Relaxed surfaces of Ni5Pt3 (Cmmm)

Miller indices refer to the conventional cell with roughly a = 7.2 Å, b = 7.5 Å, c = 3.7 Å. A slab's termination, or an adsorbate's site, needn't be the most stable one. Unless it was free, the lattice is the bulk crystal's, which may come from another functional.

A (221) slab (25 Ni and 15 Pt atoms, net moment 29 μB), relaxed in r2SCAN:
40
Lattice="5.1856 0 0 0.191 9.0927 0 0 0 22.8324" pbc="T T F"
Pt 4.115 0.715 7.133
Pt 2.906 7.483 7.127
Ni 1.46 0.729 7.175
Ni 0.241 2.936 7.233
Ni 2.763 2.953 7.183
Pt 1.5 5.178 7.192
Ni 4.123 5.245 7.189
Ni 0.27 7.477 7.188
Ni 0.093 1.479 9.295
Pt 2.683 1.477 9.297
Ni 1.434 3.749 9.281
Pt 4.085 3.78 9.26
Ni 0.196 6.023 9.286
Ni 2.79 6.027 9.251
Pt 1.481 8.268 9.339
Ni 4.132 8.292 9.252
Ni 0 0 11.416
Ni 2.593 0 11.416
Ni 3.935 2.278 11.432
Ni 0.095 4.546 11.416
Pt 2.688 4.546 11.416
Ni 1.442 6.815 11.4
Pt 4.091 6.857 11.354
Pt 1.286 2.236 11.478
Pt 3.896 0.825 13.494
Ni 5.18 3.07 13.547
Pt 2.694 7.616 13.535
Ni 5.283 7.614 13.537
Ni 1.245 0.801 13.58
Ni 2.586 3.066 13.581
Pt 1.291 5.313 13.572
Ni 3.942 5.344 13.551
Ni 5.107 1.615 15.644
Ni 1.254 3.847 15.643
Pt 3.877 3.915 15.64
Ni 2.614 6.14 15.649
Ni 5.136 6.157 15.599
Pt 2.471 1.61 15.705
Pt 1.262 8.377 15.7
Ni 3.916 8.364 15.658

A (111) slab (20 Ni and 12 Pt atoms, net moment 22.6 μB), relaxed in r2SCAN with the first 12 atoms held:
32
Lattice="5.1856 0 0 0.191 6.3882 0 0 0 25.5851" pbc="T T F"
Pt 1.283 2.096 10.932
Ni 3.935 2.145 10.897
Pt 2.688 4.286 11.656
Ni 5.281 4.286 11.656
Ni 1.25 0.04 12.414
Pt 3.902 0.089 12.379
Ni 2.593 2.185 13.171
Ni 5.186 2.185 13.171
Ni 3.935 4.329 13.927
Pt 1.283 4.28 13.963
Pt 2.497 0.083 14.686
Ni 5.09 0.083 14.686
Ni 0.203 4.276 7.317
Ni 2.797 4.326 7.289
Pt 1.474 6.345 7.918
Ni 4.109 6.372 7.932
Pt 2.683 2.1 8.477
Ni 5.239 2.072 8.627
Ni 1.444 4.237 9.393
Pt 4.093 4.244 9.392
Ni 2.595 0.016 10.149
Ni 5.177 0.015 10.168
Ni 1.277 2.228 15.428
Pt 3.917 2.244 15.377
Ni 2.578 4.371 16.186
Ni 5.167 4.406 16.16
Ni 3.772 0.148 16.936
Pt 1.106 0.133 17.083
Pt 2.494 2.273 17.724
Ni 5.108 2.306 17.676
Ni 1.234 4.344 18.274
Pt 3.888 4.457 18.334

A (110) slab (20 Ni and 12 Pt atoms, net moment 22.7 μB), relaxed in r2SCAN:
32
Lattice="5.1856 0 0 0 7.4715 0 0 0 24.5841" pbc="T T F"
Ni 2.485 0 7.296
Ni 4.941 0 7.315
Ni 3.736 1.847 8.387
Pt 1.079 1.858 8.361
Pt 1.079 5.613 8.361
Ni 3.736 5.625 8.387
Pt 2.504 3.736 9.592
Ni 5.086 3.736 9.631
Pt 2.539 0 9.731
Ni 5.149 0 9.794
Ni 1.259 1.896 11.006
Ni 1.259 5.575 11.006
Pt 3.902 1.888 11.065
Pt 3.902 5.583 11.065
Ni 2.62 0 12.33
Ni 5.181 0 12.321
Ni 0.005 3.736 12.263
Ni 2.566 3.736 12.254
Pt 1.284 1.848 13.519
Pt 1.284 5.624 13.519
Ni 3.927 1.839 13.578
Ni 3.927 5.632 13.578
Ni 0.037 3.736 14.79
Pt 2.646 3.736 14.854
Ni 0.1 0 14.954
Pt 2.682 0 14.993
Ni 1.449 1.889 16.197
Pt 4.107 1.877 16.223
Ni 1.449 5.582 16.197
Pt 4.107 5.594 16.223
Ni 0.244 3.736 17.269
Ni 2.701 3.736 17.289

A (001) slab (15 Ni and 9 Pt atoms, net moment 16.8 μB), relaxed in r2SCAN with the first 8 atoms held:
24
Lattice="5.1856 0 0 -0.191 5.1821 0 0 0 23.5594" pbc="T T F"
Ni 0 0 10.846
Ni 2.593 0 10.846
Ni -0.095 2.591 10.846
Pt 2.497 2.591 10.846
Pt 3.902 1.237 12.714
Ni 1.25 1.297 12.714
Pt 1.092 3.945 12.714
Ni 3.744 3.885 12.714
Pt 2.497 2.591 7.076
Ni 0 0 7.238
Ni 2.593 0 7.193
Ni -0.095 2.591 7.193
Pt 3.897 1.242 8.968
Ni 1.26 1.307 8.956
Pt 1.097 3.94 8.968
Ni 3.735 3.875 8.956
Ni 0 0 14.544
Ni 2.593 0 14.597
Ni -0.095 2.591 14.597
Pt 2.497 2.591 14.619
Ni 1.254 1.301 16.341
Ni 3.741 3.881 16.341
Pt 3.924 1.216 16.424
Pt 1.07 3.966 16.424

A (221) slab with F added as an adsorbate (1 F, 50 Ni and 30 Pt atoms, net moment 57.8 μB), relaxed in r2SCAN with the first 48 atoms held:
81
Lattice="-10.3712 0 0 4.9946 -9.0927 0 0 0 22.8324" pbc="T T F"
Ni -3.916 -8.364 5.925
Pt -1.262 -8.377 5.883
Ni 1.269 -8.364 5.925
Pt 3.924 -8.377 5.883
Ni -2.614 -6.14 5.933
Ni 2.572 -6.14 5.933
Pt -3.877 -3.915 5.942
Pt 1.309 -3.915 5.942
Ni -6.439 -3.847 5.939
Ni -1.254 -3.847 5.939
Pt -7.656 -1.61 5.877
Ni -5.107 -1.615 5.938
Pt -2.471 -1.61 5.877
Ni 0.079 -1.615 5.938
Ni -5.136 -6.157 5.983
Ni 0.05 -6.157 5.983
Ni -5.283 -7.614 8.045
Pt -2.694 -7.616 8.047
Ni -0.098 -7.614 8.045
Pt 2.492 -7.616 8.047
Pt -6.477 -5.313 8.01
Ni -3.942 -5.344 8.031
Pt -1.291 -5.313 8.01
Ni 1.243 -5.344 8.031
Ni -7.772 -3.066 8.001
Ni -5.18 -3.07 8.036
Ni -2.586 -3.066 8.001
Ni 0.005 -3.07 8.036
Ni -6.43 -0.801 8.002
Ni -1.245 -0.801 8.002
Pt -9.081 -0.825 8.089
Pt -3.896 -0.825 8.089
Pt -6.472 -2.236 10.104
Pt -1.286 -2.236 10.104
Pt -4.091 -6.857 10.228
Pt 1.095 -6.857 10.228
Ni -1.442 -6.815 10.182
Ni 3.744 -6.815 10.182
Ni -5.281 -4.546 10.166
Pt -2.688 -4.546 10.166
Ni -0.095 -4.546 10.166
Pt 2.497 -4.546 10.166
Ni -3.935 -2.278 10.15
Ni 1.251 -2.278 10.15
Ni -7.778 0 10.166
Ni -5.186 0 10.166
Ni -2.593 0 10.166
Ni 0 0 10.166
Pt -1.478 -8.268 12.24
Ni -4.124 -8.279 12.332
Ni 1.06 -8.296 12.326
Pt 3.714 -8.29 12.267
Ni -5.389 -6.017 12.289
Ni -2.792 -6.034 12.323
Ni -0.185 -6.025 12.294
Ni 2.396 -6.019 12.32
Pt -4.063 -3.777 12.342
Ni -1.458 -3.754 12.321
Pt 1.064 -3.758 12.33
Ni -6.618 -3.749 12.287
Pt -7.867 -1.477 12.276
Ni -5.273 -1.481 12.28
Pt -2.672 -1.481 12.3
Ni -0.087 -1.466 12.286
Ni -5.421 -2.937 14.344
Ni -5.441 -7.455 14.394
Ni -0.262 -7.476 14.392
Pt 2.283 -7.47 14.45
Ni -4.129 -5.261 14.398
Pt -6.686 -5.173 14.376
Pt -1.483 -5.235 14.373
Ni 1.074 -5.25 14.374
Ni -7.927 -2.951 14.38
Ni -2.848 -3.015 14.417
Ni -0.191 -2.969 14.361
Pt -9.235 -0.691 14.433
Ni -6.647 -0.738 14.404
Pt -4.152 -0.685 14.424
Ni -1.423 -0.633 14.419
Pt -2.901 -7.477 14.461
F -1.502 -2.206 15.697
